Relaxed structures from a DFT study of Ti(N(CH3)2)4 adsorbed on Al-terminated Al3Ti(110)

They can include metastable forms and reference structures, such as a clean host or a free molecule. Learned potentials proposed many of the starting structures, and made any amorphous part.

A slab (Al88C8H24N4Ti25), relaxed in rev-vdW-DF2 with the first 64 atoms held:
149
Lattice="13.8447 0 0 -3.1364 13.4847 0 0 0 27.5" pbc="T T F"
Al 2.4 0.843 6
Al 9.322 0.843 6
Al 0.277 2.528 6
Al 7.2 2.528 6
Al 5.077 4.214 6
Al 11.999 4.214 6
Al 2.954 5.9 6
Al 9.877 5.9 6
Al 0.832 7.585 6
Al 7.754 7.585 6
Al -1.291 9.271 6
Al 5.631 9.271 6
Al 3.509 10.956 6
Al 10.431 10.956 6
Al 1.386 12.642 6
Al 8.309 12.642 6
Al 0 0 7.355
Ti 6.922 0 7.355
Al 4.8 1.686 7.355
Ti 11.722 1.686 7.355
Ti 2.677 3.371 7.355
Al 9.599 3.371 7.355
Al 0.554 5.057 7.355
Ti 7.477 5.057 7.355
Ti -1.568 6.742 7.355
Al 5.354 6.742 7.355
Ti 3.232 8.428 7.355
Al 10.154 8.428 7.355
Al 1.109 10.114 7.355
Ti 8.031 10.114 7.355
Ti -1.014 11.799 7.355
Al 5.909 11.799 7.355
Al 2.4 0.843 8.71
Al 9.322 0.843 8.71
Al 0.277 2.528 8.71
Al 7.2 2.528 8.71
Al 5.077 4.214 8.71
Al 11.999 4.214 8.71
Al 2.954 5.9 8.71
Al 9.877 5.9 8.71
Al 0.832 7.585 8.71
Al 7.754 7.585 8.71
Al -1.291 9.271 8.71
Al 5.631 9.271 8.71
Al 3.509 10.956 8.71
Al 10.431 10.956 8.71
Al 1.386 12.642 8.71
Al 8.309 12.642 8.71
Ti 0 0 10.066
Al 6.922 0 10.066
Ti 4.8 1.686 10.066
Al 11.722 1.686 10.066
Al 2.677 3.371 10.066
Ti 9.599 3.371 10.066
Ti 0.554 5.057 10.066
Al 7.477 5.057 10.066
Al -1.568 6.742 10.066
Ti 5.354 6.742 10.066
Al 3.232 8.428 10.066
Ti 10.154 8.428 10.066
Ti 1.109 10.114 10.066
Al 8.031 10.114 10.066
Al -1.014 11.799 10.066
Ti 5.909 11.799 10.066
Al 9.32 0.845 11.416
Al 0.275 2.531 11.384
Al 7.195 2.527 11.413
Al 5.075 4.21 11.413
Al 11.994 4.218 11.415
Al 2.959 5.896 11.415
Al 9.878 5.904 11.413
Al 0.833 7.582 11.384
Al 7.758 7.587 11.413
Al 5.633 9.268 11.416
Al 3.506 10.952 11.392
Al 10.435 10.964 11.383
Al 1.381 12.635 11.383
Al 8.311 12.646 11.392
Al 2.404 0.838 11.465
Al -1.295 9.276 11.465
Ti 11.711 1.695 12.774
Ti 2.663 3.367 12.77
Ti 7.476 5.057 12.787
Ti -1.555 6.747 12.77
Ti 3.242 8.419 12.774
Ti 8.039 10.127 12.776
Ti 3.778 13.472 12.776
Al 0.554 5.057 12.942
Ti -1.014 11.799 12.857
Al 5.908 11.799 12.946
Al 0.017 0.056 12.964
Al 4.756 1.644 12.968
Al 9.595 3.377 12.969
Al 5.358 6.737 12.969
Al 10.196 8.47 12.968
Al 1.091 10.058 12.964
Al 0.259 2.57 14.005
Al 0.849 7.544 14.005
Al 3.539 10.945 14.013
Al 10.422 11.024 13.992
Al 1.394 12.575 13.992
Al 8.277 12.654 14.013
Al 9.306 0.848 14.065
Al 7.187 2.522 14.057
Al 5.062 4.194 14.058
Al 11.992 4.235 14.059
Al 2.96 5.879 14.059
Al 9.891 5.92 14.058
Al 7.766 7.592 14.057
Al 5.646 9.266 14.065
Al 2.374 0.825 14.273
Al -1.268 9.289 14.273
H 1.778 10.223 16.015
H 10.032 13.372 16.018
H 4.673 0.376 16.244
N 2.545 0.659 16.211
N -1.441 9.455 16.211
H 10.276 9.738 16.242
Ti -1.017 11.799 16.151
H 4.145 2.079 16.323
H 10.804 8.035 16.323
H 0.595 1.441 16.59
H 0.508 8.671 16.592
C 11.047 9.066 16.65
C 3.902 1.048 16.65
H 1.923 2.568 16.933
H -0.821 7.546 16.935
C 1.617 1.504 16.982
C -0.514 8.609 16.983
C 1.794 10.743 16.985
H 2.679 11.415 16.994
H 9.134 12.18 16.998
C 10.017 12.853 16.988
N 0.577 11.497 17.205
N -2.609 12.101 17.207
H 3.977 1.026 17.75
H 10.971 9.09 17.749
H 12.992 0.126 17.781
H 1.955 9.986 17.779
H 1.598 1.205 18.047
H -0.495 8.909 18.048
C -2.612 11.559 18.559
C 0.581 12.04 18.556
H -1.774 10.869 18.726
H -0.257 12.731 18.723
H 10.295 11.006 18.757
H 1.519 12.595 18.752
H 0.519 11.23 19.311
H -2.548 12.37 19.313

A slab (Al88C8H24N4Ti25), relaxed in rev-vdW-DF2 with the first 64 atoms held:
149
Lattice="13.8447 0 0 -3.1364 13.4847 0 0 0 27.5" pbc="T T F"
Al 2.4 0.843 6
Al 9.322 0.843 6
Al 0.277 2.528 6
Al 7.2 2.528 6
Al 5.077 4.214 6
Al 11.999 4.214 6
Al 2.954 5.9 6
Al 9.877 5.9 6
Al 0.832 7.585 6
Al 7.754 7.585 6
Al -1.291 9.271 6
Al 5.631 9.271 6
Al 3.509 10.956 6
Al 10.431 10.956 6
Al 1.386 12.642 6
Al 8.309 12.642 6
Al 0 0 7.355
Ti 6.922 0 7.355
Al 4.8 1.686 7.355
Ti 11.722 1.686 7.355
Ti 2.677 3.371 7.355
Al 9.599 3.371 7.355
Al 0.554 5.057 7.355
Ti 7.477 5.057 7.355
Ti -1.568 6.742 7.355
Al 5.354 6.742 7.355
Ti 3.232 8.428 7.355
Al 10.154 8.428 7.355
Al 1.109 10.114 7.355
Ti 8.031 10.114 7.355
Ti -1.014 11.799 7.355
Al 5.909 11.799 7.355
Al 2.4 0.843 8.71
Al 9.322 0.843 8.71
Al 0.277 2.528 8.71
Al 7.2 2.528 8.71
Al 5.077 4.214 8.71
Al 11.999 4.214 8.71
Al 2.954 5.9 8.71
Al 9.877 5.9 8.71
Al 0.832 7.585 8.71
Al 7.754 7.585 8.71
Al -1.291 9.271 8.71
Al 5.631 9.271 8.71
Al 3.509 10.956 8.71
Al 10.431 10.956 8.71
Al 1.386 12.642 8.71
Al 8.309 12.642 8.71
Ti 0 0 10.066
Al 6.922 0 10.066
Ti 4.8 1.686 10.066
Al 11.722 1.686 10.066
Al 2.677 3.371 10.066
Ti 9.599 3.371 10.066
Ti 0.554 5.057 10.066
Al 7.477 5.057 10.066
Al -1.568 6.742 10.066
Ti 5.354 6.742 10.066
Al 3.232 8.428 10.066
Ti 10.154 8.428 10.066
Ti 1.109 10.114 10.066
Al 8.031 10.114 10.066
Al -1.014 11.799 10.066
Ti 5.909 11.799 10.066
Al 2.401 0.842 11.363
Al 7.199 2.528 11.364
Al 5.071 4.215 11.416
Al 11.991 4.208 11.387
Al 2.95 5.895 11.417
Al 9.871 5.901 11.404
Al 0.831 7.577 11.418
Al 7.75 7.589 11.415
Al -1.287 9.266 11.415
Al 5.632 9.278 11.418
Al 3.513 10.96 11.417
Al 10.437 10.955 11.403
Al 1.393 12.641 11.416
Al 8.317 12.647 11.387
Al 9.33 0.844 11.464
Al 0.27 2.527 11.464
Ti 6.931 0.019 12.78
Ti 11.723 1.685 12.805
Ti 2.67 3.351 12.78
Ti 7.462 5.066 12.77
Ti 12.269 6.731 12.783
Ti 3.232 8.427 12.784
Ti 8.041 10.124 12.783
Ti -0.997 11.789 12.77
Al 0.045 0.018 12.93
Al 4.801 1.685 12.938
Al 9.556 3.351 12.932
Al 0.529 4.999 13.022
Al 5.345 6.747 12.968
Al 10.155 8.427 12.96
Al 1.119 10.108 12.968
Al 5.935 11.855 13.022
Al 2.449 0.833 13.969
Al 7.153 2.536 13.971
Al 11.945 4.194 13.991
Al 9.854 5.906 14.039
Al 10.457 10.948 14.038
Al 8.365 12.66 13.99
Al 5.055 4.219 14.06
Al 2.941 5.885 14.062
Al 0.833 7.575 14.062
Al 7.747 7.595 14.063
Al -1.282 9.259 14.063
Al 5.632 9.279 14.062
Al 3.524 10.97 14.062
Al 1.411 12.636 14.06
Al 9.406 0.936 14.277
Al 0.196 2.431 14.276
H 0.578 0.07 16.23
N 9.526 1.21 16.233
N 0.081 2.147 16.232
H 9.033 3.289 16.238
H 1.974 1.175 16.428
H 7.635 2.186 16.437
H 0.126 4.265 16.519
H 11.912 4.752 16.48
H 8.394 12.082 16.475
H 6.339 12.577 16.515
Ti 11.726 1.674 16.563
C 0.903 1.014 16.69
C 8.707 2.345 16.697
H 1.685 3.45 16.76
H 4.783 13.394 16.76
C 9.011 0.002 16.918
C 0.593 3.354 16.919
H 9.853 11.807 17.447
C 11.467 4.557 17.467
H 10.459 5.021 17.463
C 8.846 12.273 17.459
N 12.069 0.209 17.754
H 0.869 0.911 17.787
H 8.744 2.444 17.794
N 11.387 3.136 17.758
H 9.204 0.047 18.005
H 0.401 3.306 18.006
H 12.079 5.086 18.225
H 8.239 11.744 18.219
C 12.624 0.383 19.091
C 10.842 2.954 19.098
H 9.931 3.568 19.232
H 10.399 13.253 19.215
H 12.894 1.427 19.289
H 10.575 1.909 19.293
H 11.905 0.052 19.866
H 11.566 3.283 19.869

A slab (Al88C8H24N4Ti25), relaxed in rev-vdW-DF2 with the first 64 atoms held:
149
Lattice="13.8447 0 0 -3.1364 13.4847 0 0 0 27.5" pbc="T T F"
Al 2.4 0.843 6
Al 9.322 0.843 6
Al 0.277 2.528 6
Al 7.2 2.528 6
Al 5.077 4.214 6
Al 11.999 4.214 6
Al 2.954 5.9 6
Al 9.877 5.9 6
Al 0.832 7.585 6
Al 7.754 7.585 6
Al -1.291 9.271 6
Al 5.631 9.271 6
Al 3.509 10.956 6
Al 10.431 10.956 6
Al 1.386 12.642 6
Al 8.309 12.642 6
Al 0 0 7.355
Ti 6.922 0 7.355
Al 4.8 1.686 7.355
Ti 11.722 1.686 7.355
Ti 2.677 3.371 7.355
Al 9.599 3.371 7.355
Al 0.554 5.057 7.355
Ti 7.477 5.057 7.355
Ti -1.568 6.742 7.355
Al 5.354 6.742 7.355
Ti 3.232 8.428 7.355
Al 10.154 8.428 7.355
Al 1.109 10.114 7.355
Ti 8.031 10.114 7.355
Ti -1.014 11.799 7.355
Al 5.909 11.799 7.355
Al 2.4 0.843 8.71
Al 9.322 0.843 8.71
Al 0.277 2.528 8.71
Al 7.2 2.528 8.71
Al 5.077 4.214 8.71
Al 11.999 4.214 8.71
Al 2.954 5.9 8.71
Al 9.877 5.9 8.71
Al 0.832 7.585 8.71
Al 7.754 7.585 8.71
Al -1.291 9.271 8.71
Al 5.631 9.271 8.71
Al 3.509 10.956 8.71
Al 10.431 10.956 8.71
Al 1.386 12.642 8.71
Al 8.309 12.642 8.71
Ti 0 0 10.066
Al 6.922 0 10.066
Ti 4.8 1.686 10.066
Al 11.722 1.686 10.066
Al 2.677 3.371 10.066
Ti 9.599 3.371 10.066
Ti 0.554 5.057 10.066
Al 7.477 5.057 10.066
Al -1.568 6.742 10.066
Ti 5.354 6.742 10.066
Al 3.232 8.428 10.066
Ti 10.154 8.428 10.066
Ti 1.109 10.114 10.066
Al 8.031 10.114 10.066
Al -1.014 11.799 10.066
Ti 5.909 11.799 10.066
Al 9.318 0.845 11.414
Al 0.277 2.532 11.364
Al 7.196 2.528 11.414
Al 5.075 4.214 11.416
Al 11.996 4.217 11.413
Al 2.958 5.9 11.412
Al 9.875 5.902 11.414
Al 0.835 7.588 11.418
Al 7.753 7.587 11.416
Al -1.288 9.273 11.356
Al 5.632 9.267 11.413
Al 3.508 10.953 11.418
Al 1.384 12.638 11.367
Al 8.304 12.64 11.375
Al 2.395 0.837 11.475
Al 10.436 10.961 11.476
Ti 11.719 1.688 12.77
Ti 2.668 3.377 12.762
Ti 7.477 5.056 12.789
Ti -1.566 6.74 12.768
Ti 3.24 8.422 12.781
Ti 8.026 10.121 12.765
Ti -1.004 11.791 12.833
Ti 3.787 13.482 12.773
Al 0.563 5.077 12.948
Al 1.131 10.099 12.939
Al 4.774 1.663 12.975
Al 9.598 3.371 12.962
Al 5.356 6.74 12.969
Al 10.166 8.451 12.969
Al 5.896 11.79 12.951
Al -3.131 13.481 13.05
Al -1.246 9.249 13.94
Al 0.278 2.565 13.954
Al 1.406 12.6 13.964
Al 8.285 12.634 13.976
Al 9.316 0.841 14.06
Al 7.198 2.527 14.06
Al 5.065 4.202 14.065
Al 11.998 4.223 14.058
Al 2.959 5.887 14.058
Al 9.876 5.899 14.06
Al 0.849 7.575 14.067
Al 7.761 7.597 14.065
Al 5.644 9.27 14.058
Al 3.522 10.945 14.068
Al 2.404 0.841 14.289
Al 10.445 10.936 14.291
H 13 1.046 16.072
H 0.06 10.55 16.124
N 2.477 0.837 16.271
N 10.499 10.804 16.272
H 4.508 1.487 16.447
H -1.833 9.287 16.356
H 1.162 13.2 16.415
H 0.995 2.36 16.518
H 10.346 8.682 16.493
H 8.495 10.136 16.57
H 8.69 11.902 16.582
H 2.667 2.923 16.674
Ti -1.931 12.504 16.652
C 3.854 0.656 16.777
C 11.019 9.516 16.772
C 1.986 2.081 16.899
C 9.164 10.959 16.888
C 12.829 0.894 17.15
C 0.243 10.679 17.205
H 11.784 0.541 17.265
H 1.292 11.014 17.319
H 12.903 1.879 17.651
H 0.148 9.689 17.692
N 10.632 13.422 17.709
N -0.678 11.646 17.785
H 3.866 0.63 17.881
H 11.116 9.534 17.873
H 1.916 1.965 17.997
H 9.234 10.94 17.99
C 10.348 13.162 19.11
C -0.361 11.92 19.174
H 0.721 12.117 19.29
H 9.267 12.981 19.258
H 10.885 12.277 19.475
H -0.901 12.801 19.545
H -0.083 0.543 19.744
H -0.608 11.057 19.823

A slab (Al88C8H24N4Ti25), relaxed in rev-vdW-DF2 with the first 64 atoms held:
149
Lattice="13.8447 0 0 -3.1364 13.4847 0 0 0 27.5" pbc="T T F"
Al 2.4 0.843 6
Al 9.322 0.843 6
Al 0.277 2.528 6
Al 7.2 2.528 6
Al 5.077 4.214 6
Al 11.999 4.214 6
Al 2.954 5.9 6
Al 9.877 5.9 6
Al 0.832 7.585 6
Al 7.754 7.585 6
Al -1.291 9.271 6
Al 5.631 9.271 6
Al 3.509 10.956 6
Al 10.431 10.956 6
Al 1.386 12.642 6
Al 8.309 12.642 6
Al 0 0 7.355
Ti 6.922 0 7.355
Al 4.8 1.686 7.355
Ti 11.722 1.686 7.355
Ti 2.677 3.371 7.355
Al 9.599 3.371 7.355
Al 0.554 5.057 7.355
Ti 7.477 5.057 7.355
Ti -1.568 6.742 7.355
Al 5.354 6.742 7.355
Ti 3.232 8.428 7.355
Al 10.154 8.428 7.355
Al 1.109 10.114 7.355
Ti 8.031 10.114 7.355
Ti -1.014 11.799 7.355
Al 5.909 11.799 7.355
Al 2.4 0.843 8.71
Al 9.322 0.843 8.71
Al 0.277 2.528 8.71
Al 7.2 2.528 8.71
Al 5.077 4.214 8.71
Al 11.999 4.214 8.71
Al 2.954 5.9 8.71
Al 9.877 5.9 8.71
Al 0.832 7.585 8.71
Al 7.754 7.585 8.71
Al -1.291 9.271 8.71
Al 5.631 9.271 8.71
Al 3.509 10.956 8.71
Al 10.431 10.956 8.71
Al 1.386 12.642 8.71
Al 8.309 12.642 8.71
Ti 0 0 10.066
Al 6.922 0 10.066
Ti 4.8 1.686 10.066
Al 11.722 1.686 10.066
Al 2.677 3.371 10.066
Ti 9.599 3.371 10.066
Ti 0.554 5.057 10.066
Al 7.477 5.057 10.066
Al -1.568 6.742 10.066
Ti 5.354 6.742 10.066
Al 3.232 8.428 10.066
Ti 10.154 8.428 10.066
Ti 1.109 10.114 10.066
Al 8.031 10.114 10.066
Al -1.014 11.799 10.066
Ti 5.909 11.799 10.066
Al 2.398 0.847 11.415
Al 9.316 0.84 11.42
Al 0.277 2.535 11.418
Al 7.201 2.525 11.418
Al 5.079 4.21 11.411
Al 12.001 4.219 11.415
Al 2.959 5.901 11.398
Al 9.88 5.899 11.417
Al 7.754 7.582 11.399
Al -1.294 9.272 11.353
Al 5.63 9.265 11.364
Al 10.426 10.958 11.415
Al 1.388 12.646 11.374
Al 8.3 12.642 11.416
Al 0.839 7.591 11.456
Al 3.506 10.947 11.474
Ti 11.718 1.688 12.784
Ti 2.679 3.377 12.786
Ti 7.488 5.048 12.778
Ti -1.56 6.766 12.777
Ti 3.245 8.407 12.781
Ti 8.024 10.11 12.775
Ti -1.024 11.81 12.768
Ti 3.767 13.468 12.794
Al 5.374 6.718 12.917
Al 10.139 8.421 12.943
Al 13.836 0.009 12.962
Al 4.803 1.697 12.955
Al 9.602 3.367 12.97
Al 0.581 5.105 13.009
Al 1.108 10.111 12.976
Al 5.865 11.768 13.021
Al -1.335 9.295 13.937
Al 3.006 5.925 14.024
Al 7.777 7.575 14.03
Al 5.636 9.223 13.95
Al 1.376 12.662 13.977
Al 9.31 0.831 14.068
Al 2.391 0.851 14.063
Al 0.273 2.539 14.063
Al 7.202 2.513 14.065
Al 5.09 4.205 14.055
Al 12.007 4.227 14.057
Al 9.895 5.899 14.063
Al 10.412 10.969 14.059
Al 8.298 12.646 14.06
Al 0.875 7.651 14.268
Al 3.44 10.813 14.312
H 5.809 6.447 16.213
N 0.791 7.753 16.323
N 3.303 10.587 16.33
H 1.206 5.656 16.402
H 5.74 8.209 16.418
H -1.262 8.312 16.364
H -0.517 6.085 16.483
H 5.409 10.242 16.5
H -0.127 9.672 16.563
H 1.318 11.335 16.598
H 2.591 12.576 16.609
C 0.494 6.387 16.813
Ti 2.719 8.541 16.769
C -0.298 8.615 16.821
H 4.905 11.913 16.809
C 5.441 7.257 16.874
C 2.348 11.545 16.929
H 3.739 5.066 17.018
N 4.004 7.173 17.043
C 4.618 10.855 16.958
C 3.644 5.925 17.71
H 5.96 7.162 17.849
H 0.522 6.353 17.918
H -0.409 8.515 17.912
H 4.586 10.649 18.044
H 2.391 11.511 18.028
H 2.618 5.955 18.093
H 4.318 5.743 18.568
N 2.485 8.885 18.681
H 0.728 10.098 18.659
H 4.306 7.96 19.27
C 1.422 9.622 19.356
C 3.434 8.457 19.704
H 0.839 8.953 20.02
H 1.845 10.418 20
H 3.795 9.329 20.286
H 2.959 7.769 20.431
